Relaxed structures from a DFT study of an O vacancy in a stack of amorphous HfO2 between Ti3AlC(001) electrodes

They can include metastable forms and reference structures, such as a clean host or a free molecule. Learned potentials proposed many of the starting structures, and made any amorphous part.

A periodic cell (Al24C16Hf63O125Ti56, net moment 2.9 μB), relaxed in HSE06:
284
Lattice="11.7866 0 0 0 11.7866 0 0.6227 -0.4848 26.7096" pbc="T T T"
Ti 7.251 2.31 0.025
Al 1.478 5.11 0.035
Ti 4.761 5.218 -0.001
Ti 1.838 8.109 0.026
Al 4.337 2.107 0.106
Al 10.166 2.443 0.05
Al 1.63 10.873 0.127
Al 7.436 11.072 0.056
Al 4.554 7.988 0.221
Al 7.405 5.137 0.261
Ti 11.826 6.662 1.82
Ti 8.946 9.569 1.766
Ti 5.918 0.715 1.942
Ti 0.046 3.707 1.948
Ti 2.962 3.663 1.897
Ti 8.914 0.795 1.96
C 1.518 2.189 2.029
C 10.355 5.184 1.971
Ti 2.961 6.552 2.044
Ti 8.954 6.695 1.954
C 7.454 8.105 1.989
Ti 0.088 9.602 1.991
Ti 5.985 9.575 2.021
C 4.457 11.003 2.018
C 10.366 11.057 2.02
Ti 2.961 0.671 2.092
C 7.403 2.206 2.108
Ti 5.91 3.626 2.131
Ti 8.876 3.713 2.133
C 4.466 5.117 2.056
C 1.522 8.079 2.095
Ti 11.815 0.751 2.227
Ti 5.976 6.603 2.227
Ti 3.047 9.49 2.214
Al 10.376 8.121 4.05
Al 4.456 2.166 4.115
Al 10.332 2.237 4.113
Ti 1.565 2.341 4.088
Ti 4.324 5.033 4.121
Al 1.5 5.124 4.1
Al 7.453 5.12 4.104
Ti 10.511 5.238 4.068
Ti 1.416 7.923 4.129
Al 4.486 8.065 4.105
Ti 7.521 8.25 4.055
Al 1.502 11.024 4.112
Ti 10.213 11.001 4.095
Ti 4.604 11.083 4.11
Al 7.416 11.055 4.102
Ti 7.371 2.06 4.154
Ti 5.95 6.601 5.953
Ti 8.912 6.655 6.029
Ti 3.019 9.524 6.012
Ti 2.981 0.721 6.131
Ti 11.761 0.799 6.068
C 1.508 2.205 6.109
C 10.36 5.175 6.124
C 7.401 8.107 6.104
Ti 11.799 9.559 6.111
C 7.378 2.191 6.21
Ti 5.919 3.637 6.155
Ti 8.919 3.631 6.153
C 4.469 5.123 6.199
Ti 2.96 6.55 6.185
C 1.524 8.096 6.187
C 4.433 11.011 6.191
C 10.345 11.071 6.156
Ti 5.9 0.705 6.339
Ti 3.049 3.595 6.348
Ti 11.856 3.72 6.321
Ti 5.953 9.599 6.254
Ti 8.835 9.625 6.298
Ti 8.828 0.717 6.365
Ti 11.861 6.612 6.378
Al 7.424 5.224 7.905
Al 1.457 11.077 7.931
Al 4.55 7.913 7.957
Al 10.283 8.092 8.022
Ti 1.474 2.095 8.143
Al 1.679 5.131 8.099
Al 4.393 2.006 8.21
Al 10.334 2.254 8.176
Ti 10.143 5.224 8.178
Ti 7.39 7.91 8.17
Ti 1.772 8.468 8.19
Al 7.306 11.091 8.231
Ti 7.38 2.437 8.274
Ti 4.813 5.054 8.285
Ti 4.169 10.874 8.312
Ti 10.361 10.96 8.269
O 4.027 1.121 9.939
O 1.618 5.31 9.925
Hf 11.901 6.914 9.912
O 6.73 11.184 9.975
O 1.172 2.246 10.097
O 10.435 2.63 10.06
O 10.6 5.336 10.09
Hf 3.377 6.619 10.196
O 7.387 8.115 10.205
O 4.167 10.093 10.168
O 7.35 2.401 10.263
O 10.307 10.756 10.299
Hf 11.283 0.747 10.635
O 4.713 4.975 10.567
O 1.811 8.067 10.599
Hf 6.59 6.134 10.712
Hf 9.347 8.955 10.725
O 1.33 -0.172 10.777
Hf 11.975 3.979 10.836
Hf 5.913 1.051 10.937
Hf 5.923 9.543 11.031
Hf 2.413 9.978 11.144
O 5.036 7.511 11.198
Hf 2.601 1.543 11.444
O 8.225 5.106 11.408
O 10.911 7.917 11.404
Hf 8.67 2.953 11.739
O 9.746 1.153 11.923
O 0.337 5.846 11.982
O 4.436 2.45 12.077
O 2.002 3.526 12.139
O 8.214 10.036 12.056
O 5.425 11.242 12.169
O 10.527 3.905 12.378
Hf 9.986 5.997 12.393
O 8.66 7.569 12.436
Hf 3.988 4.378 12.522
O 7.23 1.206 12.558
O 3.033 6.351 12.551
O 2.877 -0.119 12.695
O 0.718 1.4 12.657
O 3.619 9.174 12.694
O 1.05 9.596 12.804
Hf 1.061 7.525 12.925
O 6.162 8.817 12.93
Hf 8.878 -0.166 13.125
O 5.606 5.6 13.071
O 7.549 3.509 13.321
Hf 4.646 7.56 13.447
O 10.688 10.905 13.726
Hf 0.987 11.405 13.771
O 11.118 7.088 13.936
Hf 7.884 8.667 13.904
Hf 4.414 10.872 13.884
Hf 1.056 3.046 14.06
O 9.098 5.583 14.338
O 7.363 10.68 14.447
Hf 6.779 1.916 14.511
O 3 4.034 14.455
O 8.732 1.236 14.573
Hf 7.011 5.028 14.57
O 4.877 0.931 14.718
O 1.938 7.615 14.737
O 6.754 7.229 14.844
O 11.307 2.268 14.875
O 5.487 3.486 14.885
O 2.127 1.583 14.984
O 4.683 9.125 15.071
O 0.695 4.936 15.235
O 2.677 10.705 15.15
O 4.198 6.75 15.429
Hf 10.674 5.961 15.616
Hf 10.539 9.825 15.661
O 12.141 11.045 15.663
Hf 3.848 2.556 15.775
O 7.938 3.263 15.832
Hf 2.527 5.674 15.859
Hf 9.802 2.063 16.047
Hf 2.907 8.809 16.073
O 8.631 8.974 16.166
O 9.574 -0.295 16.427
Hf 7.588 10.84 16.448
O 6.803 0.906 16.456
O 11.182 7.921 16.54
O 10.222 4.073 16.573
O 6.671 5.385 16.593
Hf 5.826 7.492 16.731
Hf 1.739 0.012 16.971
O 3.486 4.336 16.971
O 9.243 6.355 17.024
O 6.228 9.626 17.215
O 2.045 7.071 17.334
O 11.54 1.048 17.428
Hf 8.395 4.543 17.387
O 1.666 9.758 17.434
O 2.292 2.036 17.463
O 4.935 2.38 17.625
O 3.759 -0.191 17.691
O 4.097 8.625 17.81
O 9.001 1.882 18.007
O 4.807 6.332 18.018
Hf 9.178 8.073 18.095
O 10.484 9.784 18.054
O 7.198 7.413 18.288
Hf 6.94 1.516 18.358
Hf 0.51 8.397 18.353
Hf 9.965 0.015 18.545
Hf 5.001 4.379 18.465
O 7.915 11.418 18.451
Hf 0.601 2.427 18.733
O 7.008 3.563 18.672
Hf 5 10.305 18.718
Hf 3.577 1.446 19.078
O 11.827 4.285 19.078
O 1.709 0.267 19.156
O 8.964 4.966 19.3
Hf 3.364 7.118 19.268
O 10.747 7.246 19.314
O 5.505 0.497 19.503
O 10.922 1.538 19.842
O 3.545 5.189 19.833
O 1.507 7.472 19.86
O 2.081 2.718 20.023
O 8.568 8.568 19.993
O 4.82 2.974 20.128
O 0.475 9.706 20.069
O 6.106 5.336 20.155
Hf 10.699 5.352 20.204
O 6.267 9.581 20.189
Hf 6.796 7.379 20.298
O 3.633 9.969 20.255
O 9.383 -0.363 20.618
O 7.685 1.935 20.708
Hf 7.681 4.09 20.675
O 4.74 7.625 20.68
Hf 1.902 10.951 20.965
O 3.5 0.866 21.133
Hf 9.656 1.534 21.321
O 9.698 3.68 21.427
O 8.103 6.114 21.432
Hf 8.102 9.996 21.387
Hf 11.663 8.343 21.494
Hf 5.409 1.498 21.603
Hf 4.56 4.779 21.59
O 0.895 0.71 21.84
O 11.351 6.224 21.875
Hf 4.881 9.451 21.92
Hf 1.95 2.426 21.998
O 6.217 11.294 22.091
O 6.305 3.466 22.23
O 6.909 8.383 22.257
O 9.868 8.887 22.293
O 3.75 3.137 22.535
O 0.621 3.828 22.618
O 1.393 7.69 22.577
O 0.704 10.074 22.609
O 3.1 5.637 22.679
O 3.242 10.528 22.744
O 5.708 6.02 22.858
O 10.552 1.654 23.076
Hf 7.556 6.6 23.318
O 8.382 10.683 23.312
Hf 1.149 5.807 23.433
O 4.076 8.256 23.366
Hf 10.445 3.797 23.565
O 5.136 1.297 23.653
O 8.444 4.627 23.664
Hf 12.122 0.2 23.801
O 2.202 1.521 23.913
Hf 2.133 8.997 23.913
Hf 6.899 -0.108 24.212
Hf 6.873 3.537 24.311
Hf 4.207 6.454 24.317
Hf 9.706 9.258 24.335
Hf 3.687 -0.007 24.633
O 7.688 1.752 24.607
O 11.307 5.301 24.58
O 5.302 10.521 24.621
Hf 3.55 3.005 24.747
O 5.003 4.429 24.674
O 8.44 7.687 24.708
O 10.736 10.92 24.694
O 2.237 7.078 24.812
O 11.373 8.232 24.788
O 2.217 4.506 24.896
O 1.796 10.853 24.903
O 10.371 3.091 25.374
O 11.975 1.022 25.698
Ti 10.935 4.671 26.563
Ti 7.901 7.483 26.618
Al 11.218 7.753 26.558
Ti 5.187 10.297 26.648
Ti 1.808 1.538 26.701
Ti 11.156 10.986 26.687

A periodic cell (Al24C16Hf63O125Ti56, net moment 2.1 μB), relaxed in HSE06:
284
Lattice="11.7866 0 0 0 11.7866 0 0.6227 -0.4848 26.7096" pbc="T T T"
Ti 7.237 2.294 0.026
Al 10.162 2.443 0.043
Al 1.483 5.112 0.044
Ti 4.758 5.229 0.008
Ti 1.838 8.107 0.03
Al 4.319 2.097 0.111
Al 1.631 10.882 0.132
Al 7.439 11.078 0.068
Al 4.562 7.996 0.221
Al 7.404 5.136 0.261
Ti 11.828 6.664 1.827
Ti 8.953 9.569 1.775
Ti 2.966 3.662 1.913
Ti 5.922 0.721 1.958
Ti 8.92 0.796 1.965
C 1.52 2.19 2.035
Ti 0.047 3.706 1.953
C 10.36 5.183 1.975
Ti 2.967 6.556 2.048
Ti 8.957 6.695 1.951
C 7.46 8.108 1.997
Ti 0.091 9.602 1.995
Ti 5.99 9.578 2.028
C 4.463 11.006 2.029
C 10.37 11.058 2.029
Ti 2.964 0.673 2.109
C 7.409 2.209 2.113
Ti 5.913 3.627 2.134
Ti 8.879 3.715 2.131
C 4.469 5.118 2.065
C 1.527 8.08 2.102
Ti 11.824 0.746 2.225
Ti 5.983 6.605 2.228
Ti 3.053 9.491 2.209
Al 4.464 2.168 4.126
Al 10.341 2.234 4.122
Ti 1.563 2.334 4.098
Ti 4.334 5.04 4.132
Al 1.506 5.121 4.108
Al 7.462 5.12 4.113
Ti 10.512 5.234 4.076
Ti 1.423 7.923 4.137
Al 4.49 8.067 4.114
Al 10.379 8.119 4.061
Ti 7.525 8.242 4.066
Al 1.507 11.021 4.124
Ti 10.224 11.003 4.11
Ti 4.607 11.075 4.121
Al 7.424 11.052 4.115
Ti 7.39 2.062 4.163
Ti 5.957 6.598 5.965
Ti 3.024 9.52 6.037
Ti 2.99 0.719 6.135
Ti 11.766 0.797 6.096
C 1.518 2.202 6.123
C 10.368 5.171 6.134
Ti 8.918 6.65 6.053
C 7.408 8.101 6.122
Ti 11.806 9.556 6.127
C 7.39 2.188 6.221
Ti 5.933 3.638 6.167
Ti 8.933 3.626 6.175
C 4.479 5.122 6.214
Ti 2.966 6.546 6.193
C 1.53 8.091 6.196
C 4.44 11.008 6.203
C 10.352 11.065 6.177
Ti 5.913 0.7 6.338
Ti 11.862 3.711 6.334
Ti 5.956 9.589 6.27
Ti 8.841 9.619 6.315
Ti 8.843 0.717 6.388
Ti 3.06 3.591 6.358
Ti 11.868 6.606 6.387
Al 7.435 5.218 7.927
Al 1.463 11.076 7.94
Al 4.558 7.897 7.976
Al 10.294 8.092 8.047
Al 1.68 5.125 8.105
Al 4.412 2.003 8.216
Ti 1.49 2.091 8.159
Al 10.353 2.248 8.208
Ti 10.164 5.22 8.192
Ti 7.413 7.911 8.194
Ti 1.781 8.458 8.198
Al 7.316 11.082 8.229
Ti 7.397 2.433 8.289
Ti 4.819 5.019 8.3
Ti 4.189 10.887 8.326
Ti 10.365 10.948 8.299
O 4.049 1.108 9.923
O 1.622 5.299 9.935
Hf 11.922 6.915 9.937
O 6.716 11.176 9.95
O 1.198 2.239 10.105
O 10.458 2.601 10.099
O 10.638 5.319 10.094
O 4.153 10.06 10.15
Hf 3.391 6.559 10.235
O 7.407 8.083 10.237
O 7.392 2.394 10.273
O 10.296 10.772 10.337
O 4.741 4.956 10.594
Hf 11.307 0.74 10.736
O 1.847 8.049 10.652
Hf 6.565 6.105 10.788
Hf 9.34 8.964 10.779
O 1.358 11.589 10.779
Hf 5.934 1.041 10.94
Hf 12.017 3.972 10.856
Hf 5.918 9.53 11.02
O 5.012 7.517 11.162
Hf 2.451 9.973 11.218
O 8.277 5.157 11.444
O 10.919 7.915 11.411
Hf 2.639 1.531 11.453
Hf 8.722 2.948 11.742
O 9.769 1.171 12.015
O 0.359 5.856 12.005
O 4.49 2.421 12.067
O 8.123 10.067 12.056
O 5.4 11.23 12.124
O 2.053 3.499 12.165
O 10.594 3.909 12.407
Hf 10.006 6.021 12.421
O 8.728 7.652 12.526
O 7.227 1.189 12.571
O 0.718 1.402 12.612
O 3.095 6.276 12.584
O 2.919 -0.112 12.709
Hf 4.103 4.29 12.714
O 3.655 9.184 12.743
O 1.087 9.585 12.847
O 6.139 8.757 12.897
O 5.733 5.637 12.964
Hf 1.076 7.529 12.955
Hf 8.85 -0.203 13.167
O 7.6 3.494 13.313
Hf 4.629 7.517 13.454
O 10.782 10.984 13.633
Hf 1.057 11.438 13.79
Hf 7.828 8.755 13.913
Hf 4.579 10.828 13.945
Hf 0.977 3.059 14.03
O 11.133 7.14 13.969
O 9.126 5.579 14.335
Hf 6.709 1.927 14.475
O 2.913 3.982 14.488
O 6.744 10.719 14.455
O 5.375 3.57 14.643
Hf 7.046 5.048 14.563
O 4.792 1.015 14.713
O 8.58 1.061 14.7
O 2 7.598 14.739
O 11.207 2.235 14.784
O 6.796 7.216 14.856
O 2.026 1.556 14.982
O 4.67 8.988 15.114
O 0.667 4.941 15.233
O 2.753 10.717 15.191
O 4.264 6.57 15.353
Hf 10.449 9.928 15.493
Hf 10.668 5.981 15.641
O 0.371 11.009 15.649
Hf 3.757 2.533 15.785
O 7.883 3.26 15.784
Hf 2.526 5.68 15.858
Hf 9.772 2.041 16.037
Hf 2.878 8.844 16.097
O 8.622 8.962 16.145
Hf 7.608 10.91 16.273
O 6.715 0.938 16.445
O 9.627 -0.265 16.452
O 10.197 4.048 16.55
O 6.652 5.343 16.59
O 11.134 7.916 16.57
Hf 5.811 7.517 16.684
Hf 1.719 0.014 16.973
O 3.463 4.341 16.978
O 9.222 6.328 17.044
O 6.251 9.689 17.154
O 2.052 7.098 17.317
O 11.537 1.074 17.406
O 2.287 2.046 17.441
Hf 8.386 4.508 17.387
O 1.659 9.784 17.47
O 4.911 2.411 17.606
O 3.753 -0.164 17.699
O 4.105 8.658 17.8
O 8.977 1.927 17.989
O 4.788 6.358 17.99
Hf 9.162 8.098 18.049
O 10.464 9.792 18.127
Hf 6.928 1.51 18.32
O 7.172 7.446 18.252
Hf 0.464 8.427 18.338
Hf 4.999 4.406 18.439
O 7.91 11.435 18.375
Hf 9.945 -0.005 18.539
Hf 0.581 2.43 18.73
O 6.989 3.556 18.677
Hf 5.047 10.333 18.665
Hf 3.574 1.466 19.069
O 11.804 4.289 19.067
O 1.694 0.297 19.154
Hf 3.351 7.145 19.248
O 8.952 4.949 19.297
O 10.733 7.259 19.336
O 5.506 0.522 19.503
O 10.904 1.536 19.832
O 3.541 5.216 19.822
O 1.489 7.491 19.841
O 2.072 2.738 20.012
O 8.552 8.568 19.978
O 4.809 2.996 20.128
O 6.103 5.349 20.145
O 0.476 9.723 20.08
Hf 10.683 5.367 20.192
O 6.265 9.591 20.171
O 3.643 9.994 20.235
Hf 6.792 7.39 20.26
O 9.343 -0.354 20.615
O 7.672 1.94 20.742
Hf 7.672 4.089 20.667
O 4.735 7.635 20.668
Hf 1.907 10.957 20.948
O 3.497 0.886 21.126
Hf 9.647 1.537 21.32
O 9.691 3.68 21.433
O 8.104 6.12 21.418
Hf 8.093 9.988 21.377
Hf 11.668 8.333 21.468
Hf 5.42 1.509 21.582
Hf 4.553 4.788 21.571
O 0.895 0.712 21.838
O 11.357 6.21 21.875
Hf 4.871 9.456 21.884
Hf 1.955 2.423 21.981
O 6.218 11.288 22.086
O 6.292 3.48 22.233
O 6.9 8.381 22.241
O 9.873 8.874 22.285
O 3.741 3.155 22.542
O 0.628 3.823 22.627
O 1.392 7.691 22.567
O 0.704 10.079 22.618
O 3.102 5.645 22.683
O 3.243 10.534 22.738
O 5.71 6.016 22.866
O 10.552 1.65 23.076
Hf 7.557 6.619 23.289
O 8.375 10.665 23.318
Hf 1.145 5.808 23.426
O 4.076 8.265 23.361
O 5.137 1.29 23.635
Hf 10.451 3.798 23.556
O 8.446 4.638 23.664
Hf 12.124 0.197 23.795
O 2.206 1.52 23.911
Hf 2.129 9 23.899
Hf 6.892 -0.105 24.195
Hf 6.88 3.552 24.301
Hf 4.205 6.465 24.305
Hf 9.722 9.251 24.314
Hf 3.693 -0.001 24.617
O 7.677 1.758 24.603
O 11.31 5.304 24.581
O 5.301 10.526 24.634
Hf 3.542 3.015 24.739
O 5.007 4.427 24.69
O 8.443 7.692 24.702
O 10.734 10.919 24.698
O 2.239 7.085 24.808
O 11.388 8.235 24.794
O 2.216 4.511 24.905
O 1.809 10.851 24.911
O 10.374 3.097 25.372
O 11.977 1.02 25.7
Ti 10.941 4.673 26.56
Ti 7.916 7.488 26.615
Al 11.223 7.755 26.562
Ti 1.805 1.539 26.706
Ti 5.202 10.318 26.659
Ti 11.157 10.987 26.689
